Relaxed structures from a DFT study of Sb on Ga's site in InGaZnO4 (P2/m)

They can include metastable forms and reference structures, such as a clean host or a free molecule. Learned potentials proposed many of the starting structures, and made any amorphous part.

A periodic cell (Ga23In24O96SbZn24), relaxed in HSE06:
168
Lattice="-6.6269 -7.6318 8.5523 -6.6422 7.5823 -8.6074 -3.3892 -9.5682 -8.6349" pbc="T T T"
O -9.844 -2.317 -15.086
O -13.34 -5.795 -12.839
O -6.689 -5.782 -12.778
O -10.002 -5.763 -12.687
O -11.625 -2.907 -12.672
O -8.35 -2.933 -12.75
O -8.333 2.795 -12.666
O -10.006 -0.064 -12.642
In -11.679 -4.838 -11.69
In -8.354 -4.84 -11.658
In -10.008 -1.993 -11.566
In -6.683 -1.959 -11.648
In -8.331 0.902 -11.611
O -11.721 -6.755 -10.696
O -6.729 -3.873 -10.67
O -8.375 -6.729 -10.555
O -8.348 -1.031 -10.632
O -10.02 -3.901 -10.531
Zn -11.717 -6.753 -8.711
Zn -5.113 -6.633 -8.686
Zn -6.714 -3.816 -8.684
Zn -8.351 -0.992 -8.654
Ga -6.72 -9.587 -8.63
Ga -8.396 -6.737 -8.611
Ga -10.036 -3.894 -8.587
Ga -5.025 -0.988 -8.603
Ga -6.671 1.86 -8.591
O -4.992 -4.686 -8.453
O -13.452 -7.739 -8.396
O -6.792 -7.714 -8.437
O -8.413 -4.851 -8.399
O -10.064 -2.007 -8.415
O -6.708 3.738 -8.393
O -10.003 -7.656 -8.324
O -11.643 -4.818 -8.307
O -6.631 -1.88 -8.295
O -8.279 0.951 -8.291
O -13.37 -9.677 -6.492
O -6.736 -9.6 -6.457
O -8.438 -6.748 -6.46
O -5.229 -6.389 -6.468
O -10.069 -3.902 -6.459
O -11.705 -1.054 -6.47
O -9.959 -9.555 -6.365
O -15.198 -6.871 -6.399
O -11.659 -6.726 -6.366
O -13.294 -3.878 -6.352
O -3.441 -3.836 -6.438
O -5.05 -0.991 -6.43
O -6.693 1.846 -6.441
O -8.35 4.67 -6.434
O -6.671 -3.726 -6.344
O -8.292 -0.937 -6.342
O -9.929 1.89 -6.34
O -4.865 4.676 -6.309
Ga -8.339 -10.515 -6.178
Ga -10.031 -7.675 -6.171
Ga -11.672 -4.839 -6.17
Ga -14.87 -10.691 -6.106
Zn -11.651 -10.559 -6.088
Zn -5.041 -10.557 -6.061
Sb -3.653 -7.818 -6.127
Zn -13.388 -7.733 -6.098
Zn -6.729 -7.65 -6.069
Zn -8.342 -4.808 -6.082
Ga -5.072 -4.627 -6.055
Zn -9.995 -1.962 -6.061
Ga -6.67 -1.868 -6.133
Ga -8.302 0.943 -6.143
Zn -3.344 -1.906 -6.04
Zn -4.988 0.939 -6.037
Zn -6.633 3.782 -6.043
O -8.335 -10.515 -4.236
O -10.006 -7.677 -4.23
O -11.651 -4.839 -4.234
O -13.29 -1.975 -4.22
O -6.658 -1.914 -4.19
O -8.293 0.933 -4.208
O -10.001 -13.386 -4.108
O -11.64 -10.536 -4.101
O -13.313 -7.681 -4.112
O -6.628 -7.63 -4.075
O -8.292 -4.787 -4.095
O -5.019 -4.765 -4.142
O -9.951 -1.934 -4.085
O -3.32 -1.913 -4.053
O -11.605 0.901 -4.085
O -4.965 0.956 -4.053
In -11.66 -12.441 -3.072
In -8.346 -12.425 -3.144
In -9.991 -9.574 -3.118
In -6.678 -9.564 -3.098
In -11.653 -6.731 -3.118
In -8.33 -6.71 -3.111
In -13.301 -3.88 -3.131
In -9.977 -3.866 -3.11
In -6.671 -3.823 -3.05
In -11.617 -1.012 -3.055
In -8.303 -0.978 -3.084
In -4.99 -0.964 -3.063
In -9.953 1.867 -3.116
In -6.642 1.886 -3.056
In -5.034 -6.685 -2.965
In -3.345 -3.82 -3.037
In -1.672 -0.973 -3.046
In -3.32 1.887 -3.036
O -11.695 -14.37 -2.116
O -6.717 -11.49 -2.092
O -8.349 -8.622 -2.109
O -10.002 -5.785 -2.116
O -11.651 -2.959 -2.125
O -5.025 -2.872 -2.054
O -6.664 -0.028 -2.068
O -8.35 -14.336 -2.016
O -9.945 -11.464 -2.009
O -11.641 -8.625 -1.992
O -13.293 -5.776 -1.985
O -3.376 -5.722 -2.024
O -8.317 -2.886 -1.967
O -9.919 -0.003 -1.989
O -5.046 -8.619 -1.912
O -6.687 -5.735 -1.938
O -1.671 -2.884 -1.936
O -3.326 -0.017 -1.939
Ga -8.406 -14.368 -0.116
Ga -10.01 -11.466 -0.067
Zn -6.71 -11.495 -0.107
Zn -8.323 -8.617 -0.125
Zn -9.962 -5.779 -0.132
Zn -11.591 -2.955 -0.134
Zn -4.995 -2.871 -0.075
Zn -13.232 -0.156 -0.112
Zn -6.636 -0.024 -0.086
Ga -5.048 -8.627 0.026
Ga -6.68 -5.752 0.007
Zn -3.357 -5.73 -0.046
Ga -8.316 -2.903 -0.022
Ga -1.684 -2.883 0.009
Ga -9.95 -0.061 -0.046
O -11.489 -1.033 0.109
O -10.005 -15.292 0.187
O -8.427 -12.508 0.214
O -10.038 -9.587 0.154
O -11.686 -6.741 0.153
O -5.073 -6.736 0.188
O -6.704 -3.871 0.187
O -8.339 -1.022 0.178
O -1.741 -1.01 0.186
O -6.646 -9.564 0.304
O -8.267 -6.693 0.291
O -9.886 -3.859 0.266
O -3.292 -3.79 0.319
O -4.933 -0.936 0.319
O -6.692 -5.768 2.147
O -8.33 -2.921 2.142
O -8.252 -8.579 2.256
O -9.883 -5.746 2.255
O -4.922 -2.834 2.275
Zn -8.392 -12.455 2.509
Ga -6.66 -9.574 2.452
Ga -8.279 -6.708 2.455
Zn -4.996 -6.7 2.546
Ga -9.89 -3.886 2.468
Zn -6.629 -3.831 2.545
Ga -3.314 -3.809 2.458
O -8.293 -6.7 4.394
In -6.639 -5.741 5.52
O -6.657 -7.662 6.508

A periodic cell (Ga23In24O96SbZn24, charge +1, net moment 1 μB), relaxed in HSE06:
168
Lattice="-6.6269 -7.6318 8.5523 -6.6422 7.5823 -8.6074 -3.3892 -9.5682 -8.6349" pbc="T T T"
O -9.896 -2.139 -14.969
O -13.341 -5.8 -12.837
O -6.697 -5.784 -12.791
O -8.35 -2.931 -12.766
O -10.004 -5.774 -12.68
O -11.634 -2.915 -12.669
O -10.025 -0.079 -12.73
O -8.32 2.804 -12.65
In -11.681 -4.85 -11.683
In -8.352 -4.843 -11.666
In -10.009 -2.012 -11.58
In -6.684 -1.962 -11.648
In -8.314 0.911 -11.605
O -11.723 -6.768 -10.693
O -6.713 -3.885 -10.668
O -8.367 -1.022 -10.656
O -8.358 -6.737 -10.556
O -10.014 -3.91 -10.537
Zn -11.694 -6.747 -8.71
Zn -5.103 -6.659 -8.738
Zn -6.703 -3.839 -8.686
Zn -8.343 -1.001 -8.663
Ga -6.714 -9.586 -8.63
Ga -8.383 -6.735 -8.616
Ga -10.026 -3.894 -8.59
Ga -5.029 -0.997 -8.596
Ga -6.67 1.857 -8.581
Ga -8.323 4.7 -8.596
O -13.442 -7.728 -8.403
O -6.763 -7.704 -8.409
O -8.405 -4.855 -8.402
O -10.058 -2.008 -8.429
O -6.708 3.74 -8.389
O -9.985 -7.655 -8.32
O -11.633 -4.815 -8.31
O -4.987 -4.745 -8.324
O -6.632 -1.906 -8.299
O -8.276 0.94 -8.301
O -13.362 -9.645 -6.48
O -6.735 -9.6 -6.452
O -8.418 -6.743 -6.456
O -10.054 -3.894 -6.462
O -11.691 -1.049 -6.474
O -9.952 -9.551 -6.369
O -15.098 -6.812 -6.367
O -11.626 -6.709 -6.362
O -5.101 -6.521 -6.365
O -13.268 -3.857 -6.36
O -3.411 -3.844 -6.428
O -5.052 -1.005 -6.435
O -6.696 1.84 -6.439
O -8.346 4.674 -6.433
O -6.648 -3.766 -6.334
O -8.279 -0.95 -6.347
O -9.916 1.888 -6.343
O -4.895 4.714 -6.3
Ga -8.341 -10.521 -6.173
Ga -10.009 -7.673 -6.162
Ga -11.652 -4.824 -6.16
Ga -14.885 -10.645 -6.141
Zn -11.648 -10.553 -6.091
Zn -13.312 -7.719 -6.076
Sb -3.499 -7.729 -6.137
Zn -8.342 -4.805 -6.069
Ga -5.039 -4.664 -6.09
Zn -9.983 -1.958 -6.064
Ga -6.664 -1.895 -6.128
Ga -8.299 0.928 -6.139
Zn -5.072 -10.571 -6.042
Zn -6.749 -7.672 -6.049
Zn -3.344 -1.906 -6.039
Zn -4.991 0.927 -6.039
Zn -6.637 3.769 -6.032
O -8.342 -10.516 -4.228
O -10.002 -7.676 -4.222
O -11.648 -4.825 -4.223
O -5.013 -4.781 -4.163
O -13.291 -1.969 -4.224
O -6.66 -1.923 -4.188
O -8.298 0.917 -4.2
O -9.998 -13.378 -4.131
O -11.639 -10.526 -4.106
O -13.305 -7.674 -4.097
O -6.636 -7.637 -4.07
O -8.298 -4.79 -4.086
O -9.945 -1.937 -4.086
O -3.321 -1.915 -4.053
O -11.597 0.904 -4.105
O -4.968 0.943 -4.054
In -11.664 -12.443 -3.119
In -8.351 -12.424 -3.149
In -9.996 -9.576 -3.101
In -6.683 -9.568 -3.082
In -11.645 -6.725 -3.102
In -8.337 -6.709 -3.095
In -13.293 -3.868 -3.107
In -9.977 -3.858 -3.094
In -6.67 -3.827 -3.063
In -11.62 -1.007 -3.098
In -8.307 -0.984 -3.07
In -4.992 -0.972 -3.058
In -1.675 -0.971 -3.058
In -9.95 1.858 -3.118
In -6.64 1.876 -3.051
In -3.322 1.883 -3.055
In -5.048 -6.681 -2.979
In -3.345 -3.824 -3.042
O -11.68 -14.372 -2.136
O -6.722 -11.497 -2.091
O -8.354 -8.626 -2.098
O -10.004 -5.776 -2.1
O -11.65 -2.923 -2.104
O -5.022 -2.885 -2.057
O -6.665 -0.037 -2.06
O -8.367 -14.346 -2.031
O -9.978 -11.49 -1.994
O -11.646 -8.628 -1.987
O -13.285 -5.766 -1.976
O -3.373 -5.749 -2.049
O -8.316 -2.888 -1.958
O -9.957 -0.02 -1.967
O -5.027 -8.61 -1.934
O -6.688 -5.733 -1.939
O -1.672 -2.869 -1.93
O -3.315 -0.013 -1.932
Ga -8.362 -14.342 -0.155
Zn -13.252 -0.135 -0.162
Ga -10.013 -11.482 -0.058
Zn -6.693 -11.483 -0.106
Zn -8.329 -8.618 -0.113
Zn -9.973 -5.769 -0.117
Zn -3.347 -5.734 -0.058
Zn -11.607 -2.931 -0.121
Zn -4.991 -2.872 -0.077
Zn -6.636 -0.025 -0.078
Ga -5.035 -8.62 0.013
Ga -6.68 -5.749 0.005
Ga -8.321 -2.898 -0.017
Ga -9.964 -0.052 -0.031
O -8.417 -12.505 0.203
O -10.045 -9.606 0.153
O -11.689 -6.749 0.159
O -5.068 -6.73 0.181
O -6.707 -3.866 0.197
O -8.355 -1.014 0.183
O -1.718 -0.997 0.219
O -9.972 -15.274 0.269
O -6.635 -9.551 0.291
O -8.272 -6.686 0.292
O -9.905 -3.839 0.28
O -3.285 -3.794 0.313
O -11.538 -0.995 0.254
O -4.924 -0.934 0.319
O -6.692 -5.768 2.144
O -8.339 -2.912 2.144
O -8.253 -8.578 2.245
O -9.896 -5.734 2.248
O -4.913 -2.833 2.272
Ga -6.65 -9.555 2.443
Ga -8.288 -6.701 2.433
Zn -8.345 -12.393 2.53
Zn -4.987 -6.692 2.521
Ga -9.911 -3.868 2.451
Zn -6.63 -3.826 2.517
Ga -3.309 -3.815 2.46
O -8.3 -6.702 4.378
In -6.64 -5.739 5.459
O -6.653 -7.642 6.493

A periodic cell (Ga23In24O96SbZn24, charge +2), relaxed in HSE06:
168
Lattice="-6.6269 -7.6318 8.5523 -6.6422 7.5823 -8.6074 -3.3892 -9.5682 -8.6349" pbc="T T T"
O -9.97 -1.961 -14.907
O -13.343 -5.805 -12.839
O -6.706 -5.783 -12.799
O -8.37 -2.92 -12.792
O -10.023 -0.08 -12.818
O -10.005 -5.785 -12.679
O -11.638 -2.92 -12.676
O -8.307 2.813 -12.635
In -11.683 -4.859 -11.685
In -8.355 -4.847 -11.674
In -10.012 -2.024 -11.592
In -6.685 -1.962 -11.647
In -8.29 0.922 -11.587
O -11.724 -6.777 -10.695
O -6.712 -3.89 -10.671
O -8.381 -1.017 -10.677
O -8.347 -6.747 -10.558
O -10.011 -3.916 -10.548
Zn -5.101 -6.685 -8.774
Ga -13.366 -9.61 -8.656
Zn -11.67 -6.741 -8.714
Zn -6.695 -3.859 -8.686
Zn -8.337 -1.01 -8.67
Ga -8.374 -6.736 -8.622
Ga -10.018 -3.893 -8.598
Ga -11.665 -1.032 -8.609
Ga -5.03 -1.006 -8.591
Ga -6.668 1.854 -8.571
Ga -8.323 4.7 -8.593
O -10.054 -2.008 -8.45
O -13.428 -7.717 -8.406
O -6.744 -7.705 -8.386
O -8.4 -4.86 -8.411
O -6.711 3.74 -8.384
O -9.97 -7.658 -8.319
O -11.624 -4.812 -8.314
O -4.979 -4.804 -8.252
O -6.63 -1.93 -8.305
O -8.274 0.931 -8.316
O -13.373 -9.618 -6.473
O -8.401 -6.738 -6.458
O -10.039 -3.885 -6.469
O -11.678 -1.043 -6.481
O -9.955 -9.55 -6.372
O -6.747 -9.607 -6.45
O -11.592 -6.691 -6.362
O -3.395 -3.867 -6.425
O -13.239 -3.831 -6.367
O -8.268 -0.962 -6.355
O -5.053 -1.02 -6.44
O -6.699 1.833 -6.442
O -8.345 4.673 -6.434
O -14.986 -6.745 -6.334
O -4.983 -6.674 -6.306
O -6.628 -3.802 -6.335
O -9.907 1.882 -6.348
O -4.92 4.746 -6.298
Ga -14.913 -10.605 -6.161
Ga -8.354 -10.531 -6.173
Ga -9.99 -7.672 -6.157
Ga -11.632 -4.808 -6.151
Zn -11.656 -10.549 -6.096
Zn -13.23 -7.714 -6.052
Sb -3.342 -7.639 -6.148
Zn -8.341 -4.802 -6.062
Ga -5.018 -4.71 -6.112
Zn -9.975 -1.953 -6.061
Ga -6.659 -1.919 -6.13
Ga -8.297 0.914 -6.138
Zn -5.112 -10.587 -6.033
Zn -6.773 -7.701 -6.037
Zn -3.345 -1.914 -6.045
Zn -4.992 0.916 -6.044
Zn -6.641 3.758 -6.028
O -8.351 -10.518 -4.227
O -9.998 -7.676 -4.218
O -11.646 -4.813 -4.213
O -5.011 -4.813 -4.193
O -13.29 -1.96 -4.223
O -6.662 -1.938 -4.191
O -8.3 0.903 -4.197
O -10.001 -13.372 -4.146
O -11.645 -10.52 -4.11
O -13.294 -7.669 -4.083
O -6.64 -7.642 -4.075
O -8.304 -4.792 -4.082
O -9.945 -1.936 -4.082
O -3.322 -1.923 -4.059
O -11.593 0.905 -4.116
O -4.971 0.931 -4.057
In -8.356 -12.422 -3.159
In -11.67 -12.444 -3.145
In -10.002 -9.579 -3.094
In -6.688 -9.571 -3.078
In -11.634 -6.72 -3.088
In -8.341 -6.709 -3.085
In -13.283 -3.854 -3.085
In -9.977 -3.852 -3.08
In -6.673 -3.834 -3.074
In -11.621 -1.001 -3.111
In -8.31 -0.99 -3.063
In -4.995 -0.983 -3.061
In -1.679 -0.97 -3.07
In -9.947 1.85 -3.126
In -6.639 1.865 -3.05
In -3.326 1.877 -3.071
In -5.056 -6.681 -2.992
In -3.343 -3.829 -3.047
O -11.672 -14.379 -2.148
O -6.723 -11.502 -2.097
O -8.355 -8.63 -2.096
O -10.002 -5.768 -2.088
O -3.371 -5.77 -2.072
O -11.649 -2.897 -2.083
O -5.021 -2.905 -2.068
O -6.666 -0.048 -2.058
O -8.379 -14.353 -2.045
O -10 -11.508 -1.985
O -11.647 -8.631 -1.982
O -5.01 -8.602 -1.961
O -13.273 -5.756 -1.967
O -8.315 -2.888 -1.952
O -9.98 -0.026 -1.951
O -6.688 -5.734 -1.944
O -1.673 -2.856 -1.924
O -3.312 -0.015 -1.93
Ga -8.312 -14.313 -0.193
Zn -13.274 -0.122 -0.193
Ga -10.011 -11.498 -0.054
Zn -6.674 -11.468 -0.112
Zn -8.333 -8.62 -0.11
Zn -9.981 -5.761 -0.105
Zn -3.341 -5.738 -0.068
Zn -11.623 -2.912 -0.102
Zn -4.993 -2.88 -0.084
Zn -6.642 -0.028 -0.076
Ga -6.682 -5.749 0
Ga -8.327 -2.894 -0.013
Ga -3.33 -0.024 0
O -8.402 -12.497 0.194
O -10.047 -9.625 0.159
O -11.689 -6.759 0.164
O -5.065 -6.726 0.168
O -6.713 -3.865 0.2
O -8.372 -1.008 0.193
O -1.708 -0.986 0.25
O -6.624 -9.537 0.274
O -8.276 -6.683 0.291
O -9.922 -3.823 0.29
O -3.284 -3.798 0.306
O -11.585 -0.954 0.336
O -4.925 -0.941 0.315
O -9.924 -15.247 0.358
O -6.692 -5.771 2.142
O -8.348 -2.906 2.145
O -8.253 -8.58 2.236
O -9.906 -5.725 2.242
O -4.912 -2.839 2.269
Ga -6.637 -9.533 2.44
Ga -8.296 -6.698 2.416
Ga -9.929 -3.854 2.441
Zn -4.981 -6.688 2.506
Zn -6.636 -3.826 2.498
Ga -3.31 -3.824 2.458
Zn -8.301 -12.321 2.555
O -8.309 -6.705 4.365
In -6.643 -5.738 5.414
O -6.658 -7.621 6.489

A periodic cell (Ga23In24O96SbZn24, charge +2), relaxed in HSE06:
168
Lattice="-6.6269 -7.6318 8.5523 -6.6422 7.5823 -8.6074 -3.3892 -9.5682 -8.6349" pbc="T T T"
O -9.973 -1.962 -14.906
O -13.346 -5.806 -12.838
O -6.709 -5.783 -12.799
O -8.373 -2.92 -12.791
O -10.026 -0.081 -12.817
O -10.008 -5.786 -12.679
O -11.641 -2.921 -12.676
O -8.31 2.813 -12.634
In -11.686 -4.86 -11.684
In -8.358 -4.848 -11.674
In -10.015 -2.025 -11.592
In -6.688 -1.963 -11.647
In -8.293 0.922 -11.587
O -11.727 -6.778 -10.695
O -6.715 -3.89 -10.671
O -8.384 -1.018 -10.677
O -8.35 -6.747 -10.558
O -10.014 -3.917 -10.548
Zn -5.104 -6.686 -8.774
Ga -13.369 -9.61 -8.656
Zn -11.673 -6.741 -8.714
Zn -6.698 -3.86 -8.686
Zn -8.34 -1.01 -8.67
Ga -8.376 -6.737 -8.622
Ga -10.021 -3.893 -8.597
Ga -5.034 -1.007 -8.591
Ga -6.671 1.854 -8.57
Ga -8.326 4.699 -8.593
O -10.057 -2.008 -8.45
O -13.431 -7.717 -8.406
O -6.746 -7.706 -8.386
O -8.403 -4.861 -8.41
O -6.714 3.739 -8.384
O -9.972 -7.659 -8.318
O -11.627 -4.812 -8.314
O -4.982 -4.805 -8.251
O -6.633 -1.931 -8.305
O -8.277 0.93 -8.316
O -13.377 -9.618 -6.472
O -8.404 -6.739 -6.457
O -10.042 -3.886 -6.469
O -11.681 -1.043 -6.481
O -9.958 -9.551 -6.371
O -6.749 -9.608 -6.449
O -11.595 -6.692 -6.362
O -3.397 -3.868 -6.425
O -13.242 -3.832 -6.366
O -8.271 -0.963 -6.354
O -5.056 -1.02 -6.44
O -6.703 1.832 -6.442
O -8.349 4.672 -6.434
O -14.989 -6.746 -6.333
O -4.986 -6.675 -6.305
O -6.631 -3.802 -6.335
O -9.91 1.882 -6.348
O -4.923 4.746 -6.298
Ga -14.917 -10.606 -6.161
Ga -8.357 -10.532 -6.173
Ga -9.993 -7.673 -6.157
Ga -11.635 -4.809 -6.151
Zn -11.659 -10.55 -6.095
Zn -13.233 -7.715 -6.051
Sb -3.345 -7.64 -6.148
Zn -8.344 -4.803 -6.061
Ga -5.021 -4.71 -6.112
Zn -9.978 -1.954 -6.061
Ga -6.662 -1.92 -6.129
Ga -8.3 0.913 -6.138
Zn -5.115 -10.588 -6.033
Zn -6.776 -7.702 -6.036
Zn -3.348 -1.915 -6.045
Zn -4.995 0.915 -6.043
Zn -6.644 3.758 -6.028
O -8.354 -10.519 -4.226
O -10 -7.676 -4.217
O -11.649 -4.814 -4.213
O -5.014 -4.814 -4.193
O -13.293 -1.96 -4.222
O -6.665 -1.938 -4.191
O -8.303 0.903 -4.197
O -10.004 -13.373 -4.145
O -11.648 -10.52 -4.11
O -13.297 -7.669 -4.082
O -6.643 -7.643 -4.074
O -8.307 -4.793 -4.082
O -9.948 -1.937 -4.082
O -3.326 -1.924 -4.059
O -11.596 0.904 -4.116
O -4.974 0.93 -4.057
In -8.359 -12.423 -3.158
In -11.673 -12.445 -3.144
In -10.005 -9.579 -3.093
In -6.69 -9.572 -3.078
In -11.637 -6.72 -3.087
In -8.344 -6.709 -3.085
In -13.286 -3.855 -3.085
In -9.98 -3.852 -3.08
In -6.676 -3.835 -3.074
In -11.624 -1.001 -3.11
In -8.313 -0.991 -3.062
In -4.998 -0.983 -3.061
In -1.682 -0.97 -3.069
In -9.951 1.85 -3.125
In -3.329 1.876 -3.071
In -5.059 -6.682 -2.992
In -3.346 -3.83 -3.047
In -6.642 1.865 -3.05
O -11.675 -14.38 -2.147
O -6.726 -11.502 -2.096
O -8.358 -8.63 -2.095
O -10.005 -5.768 -2.088
O -3.374 -5.77 -2.072
O -11.652 -2.897 -2.083
O -5.024 -2.906 -2.068
O -6.669 -0.049 -2.058
O -8.382 -14.353 -2.045
O -10.003 -11.509 -1.985
O -11.65 -8.632 -1.981
O -5.013 -8.603 -1.961
O -13.276 -5.756 -1.967
O -8.318 -2.889 -1.952
O -9.983 -0.026 -1.95
O -6.691 -5.734 -1.944
O -1.676 -2.856 -1.924
O -3.315 -0.016 -1.929
Ga -8.315 -14.313 -0.193
Ga -10.014 -11.498 -0.054
Zn -6.677 -11.468 -0.111
Zn -8.336 -8.621 -0.109
Zn -9.984 -5.762 -0.104
Zn -3.344 -5.739 -0.068
Zn -11.626 -2.913 -0.102
Zn -4.996 -2.88 -0.084
Zn -6.645 -0.028 -0.076
Ga -5.026 -8.614 -0.001
Ga -6.685 -5.75 0.001
Ga -8.33 -2.895 -0.013
Ga -3.333 -0.024 0.001
O -8.405 -12.498 0.194
O -10.05 -9.626 0.159
O -11.692 -6.759 0.165
O -5.068 -6.727 0.168
O -6.716 -3.865 0.2
O -8.376 -1.008 0.193
O -6.627 -9.538 0.274
O -8.279 -6.684 0.291
O -9.925 -3.823 0.291
O -3.287 -3.799 0.306
O -11.588 -0.955 0.337
O -1.711 -0.987 0.25
O -4.928 -0.941 0.316
O -9.927 -15.247 0.359
O -6.695 -5.772 2.142
O -8.351 -2.907 2.145
O -8.256 -8.581 2.236
O -9.909 -5.726 2.243
O -4.915 -2.839 2.269
Ga -6.64 -9.533 2.441
Ga -8.299 -6.698 2.416
Ga -9.932 -3.854 2.441
Zn -4.984 -6.688 2.506
Zn -6.639 -3.826 2.499
Ga -3.314 -3.824 2.458
Zn -8.303 -12.321 2.555
O -8.312 -6.706 4.365
In -6.646 -5.738 5.414
O -6.662 -7.621 6.489
Zn -6.635 -7.705 8.415

A periodic cell (Ga23In24O96SbZn24, charge +1, net moment 1 μB), relaxed in HSE06:
168
Lattice="-6.6269 -7.6318 8.5523 -6.6422 7.5823 -8.6074 -3.3892 -9.5682 -8.6349" pbc="T T T"
O -9.9 -2.141 -14.971
O -13.345 -5.802 -12.839
O -6.701 -5.785 -12.793
O -8.354 -2.932 -12.768
O -10.008 -5.776 -12.682
O -11.639 -2.917 -12.671
O -10.029 -0.081 -12.733
O -8.324 2.802 -12.652
In -11.685 -4.851 -11.686
In -8.356 -4.844 -11.668
In -6.688 -1.963 -11.651
In -10.013 -2.014 -11.582
In -8.318 0.909 -11.607
O -11.727 -6.769 -10.696
O -6.717 -3.886 -10.67
O -8.371 -1.023 -10.658
O -8.362 -6.739 -10.558
O -10.018 -3.911 -10.539
Zn -11.698 -6.749 -8.713
Zn -5.107 -6.661 -8.741
Zn -6.707 -3.84 -8.689
Zn -8.348 -1.002 -8.665
Ga -6.718 -9.587 -8.632
Ga -8.387 -6.737 -8.618
Ga -10.03 -3.895 -8.593
Ga -5.033 -0.998 -8.598
Ga -6.674 1.856 -8.583
O -13.446 -7.73 -8.405
O -6.767 -7.706 -8.411
O -8.409 -4.856 -8.405
O -10.062 -2.009 -8.432
O -6.712 3.738 -8.391
O -9.989 -7.656 -8.322
O -11.637 -4.817 -8.312
O -4.991 -4.747 -8.326
O -6.636 -1.908 -8.302
O -8.28 0.939 -8.304
O -13.366 -9.647 -6.482
O -6.739 -9.602 -6.454
O -8.422 -6.745 -6.459
O -10.058 -3.896 -6.465
O -11.696 -1.051 -6.476
O -9.956 -9.553 -6.371
O -15.103 -6.814 -6.37
O -11.63 -6.711 -6.365
O -5.105 -6.522 -6.366
O -13.272 -3.859 -6.362
O -3.415 -3.845 -6.431
O -5.056 -1.007 -6.437
O -6.701 1.839 -6.441
O -8.35 4.672 -6.435
O -6.652 -3.767 -6.336
O -8.283 -0.951 -6.349
O -9.92 1.886 -6.345
O -4.899 4.712 -6.302
Ga -8.345 -10.522 -6.175
Ga -10.013 -7.674 -6.164
Ga -11.656 -4.826 -6.162
Ga -14.889 -10.647 -6.143
Zn -11.652 -10.554 -6.094
Zn -13.316 -7.721 -6.079
Zn -6.752 -7.674 -6.052
Sb -3.503 -7.731 -6.139
Zn -8.346 -4.806 -6.071
Ga -5.043 -4.665 -6.092
Zn -9.987 -1.96 -6.067
Ga -6.668 -1.896 -6.13
Ga -8.303 0.926 -6.141
Zn -5.076 -10.572 -6.045
Zn -3.349 -1.907 -6.041
Zn -4.995 0.926 -6.041
Zn -6.641 3.768 -6.034
O -8.346 -10.518 -4.231
O -10.006 -7.677 -4.224
O -11.653 -4.827 -4.225
O -5.017 -4.782 -4.165
O -13.295 -1.971 -4.226
O -6.664 -1.925 -4.19
O -8.302 0.915 -4.202
O -10.001 -13.38 -4.134
O -11.643 -10.528 -4.108
O -13.309 -7.675 -4.1
O -6.64 -7.639 -4.073
O -8.303 -4.791 -4.088
O -9.949 -1.938 -4.088
O -3.325 -1.916 -4.055
O -11.601 0.903 -4.107
O -4.972 0.942 -4.056
In -8.355 -12.425 -3.151
In -11.668 -12.445 -3.121
In -10.001 -9.578 -3.103
In -6.687 -9.569 -3.085
In -11.649 -6.727 -3.105
In -8.341 -6.71 -3.097
In -13.297 -3.87 -3.109
In -9.981 -3.86 -3.096
In -6.674 -3.828 -3.065
In -11.624 -1.009 -3.1
In -8.311 -0.986 -3.072
In -4.996 -0.973 -3.06
In -1.679 -0.972 -3.06
In -9.954 1.856 -3.12
In -6.644 1.874 -3.053
In -3.326 1.881 -3.057
In -5.052 -6.682 -2.981
In -3.349 -3.826 -3.044
O -11.684 -14.374 -2.138
O -6.726 -11.498 -2.093
O -8.358 -8.627 -2.101
O -10.008 -5.777 -2.103
O -3.377 -5.751 -2.051
O -11.654 -2.925 -2.107
O -5.026 -2.887 -2.059
O -6.67 -0.039 -2.062
O -8.371 -14.347 -2.034
O -9.982 -11.492 -1.997
O -11.65 -8.629 -1.989
O -13.289 -5.767 -1.978
O -8.32 -2.889 -1.96
O -9.961 -0.021 -1.969
O -5.03 -8.611 -1.936
O -6.692 -5.734 -1.941
O -1.676 -2.87 -1.932
O -3.319 -0.014 -1.934
Ga -8.367 -14.344 -0.157
Zn -13.256 -0.136 -0.164
Ga -10.017 -11.483 -0.061
Zn -6.697 -11.485 -0.108
Zn -8.334 -8.619 -0.116
Zn -9.977 -5.77 -0.119
Zn -3.351 -5.735 -0.06
Zn -11.611 -2.932 -0.123
Zn -4.995 -2.874 -0.079
Zn -6.64 -0.026 -0.08
Ga -5.039 -8.622 0.01
Ga -6.684 -5.751 0.003
Ga -8.325 -2.899 -0.019
Ga -1.684 -2.883 0.01
Ga -9.968 -0.054 -0.033
O -8.421 -12.506 0.201
O -10.049 -9.607 0.151
O -11.693 -6.751 0.157
O -5.072 -6.732 0.179
O -6.711 -3.867 0.194
O -8.359 -1.016 0.18
O -1.721 -0.998 0.216
O -9.976 -15.275 0.266
O -6.639 -9.552 0.289
O -8.276 -6.688 0.289
O -9.909 -3.84 0.277
O -3.289 -3.795 0.31
O -11.542 -0.996 0.252
O -4.928 -0.936 0.317
O -6.696 -5.77 2.142
O -8.343 -2.913 2.142
O -8.257 -8.579 2.242
O -9.9 -5.736 2.246
O -4.917 -2.835 2.269
Ga -6.654 -9.556 2.441
Ga -8.292 -6.703 2.431
Ga -9.915 -3.87 2.449
Zn -8.349 -12.394 2.528
Zn -4.991 -6.694 2.518
Zn -6.634 -3.827 2.515
Ga -3.313 -3.817 2.458
O -8.304 -6.704 4.376
In -6.644 -5.741 5.457
O -6.657 -7.644 6.491
